Relaxed structures: Li4NBr

In Li4NBr, every Br atom was replaced by F or I. Each began in the structure of Li4NBr, and the atoms and the lattice relaxed within its symmetry.

Li4NBr (R-3m), relaxed in PBEsol (VASP):
{"group": "R-3m", "cell": {"a": 3.69, "c": 20.46}, "sites": [["Br", "3b", 0, 0, 0.5], ["Li", "6c", 0, 0, 0.0929], ["Li", "6c", 0, 0, 0.3434], ["N", "3a", 0, 0, 0]]}

Li4NBr (R-3m), relaxed in r2SCAN (VASP):
{"group": "R-3m", "cell": {"a": 3.702, "c": 20.453}, "sites": [["Br", "3b", 0, 0, 0.5], ["Li", "6c", 0, 0, 0.093], ["Li", "6c", 0, 0, 0.3435], ["N", "3a", 0, 0, 0]]}

Li4NBr (R-3m), relaxed in LDA (GPAW):
{"group": "R-3m", "cell": {"a": 3.653, "c": 20.257}, "sites": [["Br", "3b", 0, 0, 0.5], ["Li", "6c", 0, 0, 0.0931], ["Li", "6c", 0, 0, 0.3432], ["N", "3a", 0, 0, 0]]}

Li4NBr (R-3m), relaxed in LAK (VASP):
{"group": "R-3m", "cell": {"a": 3.724, "c": 20.702}, "sites": [["Br", "3b", 0, 0, 0.5], ["Li", "6c", 0, 0, 0.0923], ["Li", "6c", 0, 0, 0.341], ["N", "3a", 0, 0, 0]]}

Li4NF (R-3m), unstable to distortion according to a learned potential, relaxed in HSE06 (VASP):
{"group": "R-3m", "cell": {"a": 3.431, "c": 17.411}, "sites": [["F", "3b", 0, 0, 0.5], ["Li", "6c", 0, 0, 0.1089], ["Li", "6c", 0, 0, 0.3516], ["N", "3a", 0, 0, 0]]}

Li4NF (R-3m), unstable to distortion according to a learned potential, relaxed in PBEsol (VASP):
{"group": "R-3m", "cell": {"a": 3.44, "c": 17.313}, "sites": [["F", "3b", 0, 0, 0.5], ["Li", "6c", 0, 0, 0.11], ["Li", "6c", 0, 0, 0.3531], ["N", "3a", 0, 0, 0]]}

Li4NF (R-3m), unstable to distortion according to a learned potential, relaxed in r2SCAN (VASP):
{"group": "R-3m", "cell": {"a": 3.44, "c": 17.286}, "sites": [["F", "3b", 0, 0, 0.5], ["Li", "6c", 0, 0, 0.1098], ["Li", "6c", 0, 0, 0.3527], ["N", "3a", 0, 0, 0]]}

Li4NF (R-3m), unstable to distortion according to a learned potential, relaxed in LAK (VASP):
{"group": "R-3m", "cell": {"a": 3.445, "c": 17.4}, "sites": [["F", "3b", 0, 0, 0.5], ["Li", "6c", 0, 0, 0.1096], ["Li", "6c", 0, 0, 0.351], ["N", "3a", 0, 0, 0]]}

Li4NI (R-3m), relaxed in HSE06 (VASP):
{"group": "R-3m", "cell": {"a": 3.839, "c": 21.706}, "sites": [["I", "3b", 0, 0, 0.5], ["Li", "6c", 0, 0, 0.0868], ["Li", "6c", 0, 0, 0.34], ["N", "3a", 0, 0, 0]]}

Li4NI (R-3m), relaxed in PBEsol (VASP):
{"group": "R-3m", "cell": {"a": 3.828, "c": 21.633}, "sites": [["I", "3b", 0, 0, 0.5], ["Li", "6c", 0, 0, 0.0874], ["Li", "6c", 0, 0, 0.3411], ["N", "3a", 0, 0, 0]]}

Li4NI (R-3m), relaxed in r2SCAN (VASP):
{"group": "R-3m", "cell": {"a": 3.853, "c": 21.719}, "sites": [["I", "3b", 0, 0, 0.5], ["Li", "6c", 0, 0, 0.0872], ["Li", "6c", 0, 0, 0.3389], ["N", "3a", 0, 0, 0]]}

Li4NI (R-3m), relaxed in LDA (GPAW):
{"group": "R-3m", "cell": {"a": 3.789, "c": 21.432}, "sites": [["I", "3b", 0, 0, 0.5], ["Li", "6c", 0, 0, 0.0876], ["Li", "6c", 0, 0, 0.3409], ["N", "3a", 0, 0, 0]]}

Li4NI (R-3m), relaxed in LAK (VASP):
{"group": "R-3m", "cell": {"a": 3.896, "c": 21.95}, "sites": [["I", "3b", 0, 0, 0.5], ["Li", "6c", 0, 0, 0.0866], ["Li", "6c", 0, 0, 0.339], ["N", "3a", 0, 0, 0]]}

Li4NI (R-3m), held on the lattice of Li4NBr, relaxed in HSE06 (VASP):
{"group": "R-3m", "cell": {"a": 3.696, "c": 20.518}, "sites": [["I", "3b", 0, 0, 0.5], ["Li", "6c", 0, 0, 0.0891], ["Li", "6c", 0, 0, 0.3428], ["N", "3a", 0, 0, 0]]}

Li4NI (R-3m), held on the lattice of Li4NBr, relaxed in PBEsol (VASP):
{"group": "R-3m", "cell": {"a": 3.69, "c": 20.46}, "sites": [["I", "3b", 0, 0, 0.5], ["Li", "6c", 0, 0, 0.0896], ["Li", "6c", 0, 0, 0.3432], ["N", "3a", 0, 0, 0]]}

Li4NI (R-3m), held on the lattice of Li4NBr, relaxed in r2SCAN (VASP):
{"group": "R-3m", "cell": {"a": 3.701, "c": 20.439}, "sites": [["I", "3b", 0, 0, 0.5], ["Li", "6c", 0, 0, 0.0896], ["Li", "6c", 0, 0, 0.3435], ["N", "3a", 0, 0, 0]]}

Li4NI (R-3m), held on the lattice of Li4NBr, relaxed in LAK (VASP):
{"group": "R-3m", "cell": {"a": 3.724, "c": 20.703}, "sites": [["I", "3b", 0, 0, 0.5], ["Li", "6c", 0, 0, 0.0887], ["Li", "6c", 0, 0, 0.3419], ["N", "3a", 0, 0, 0]]}
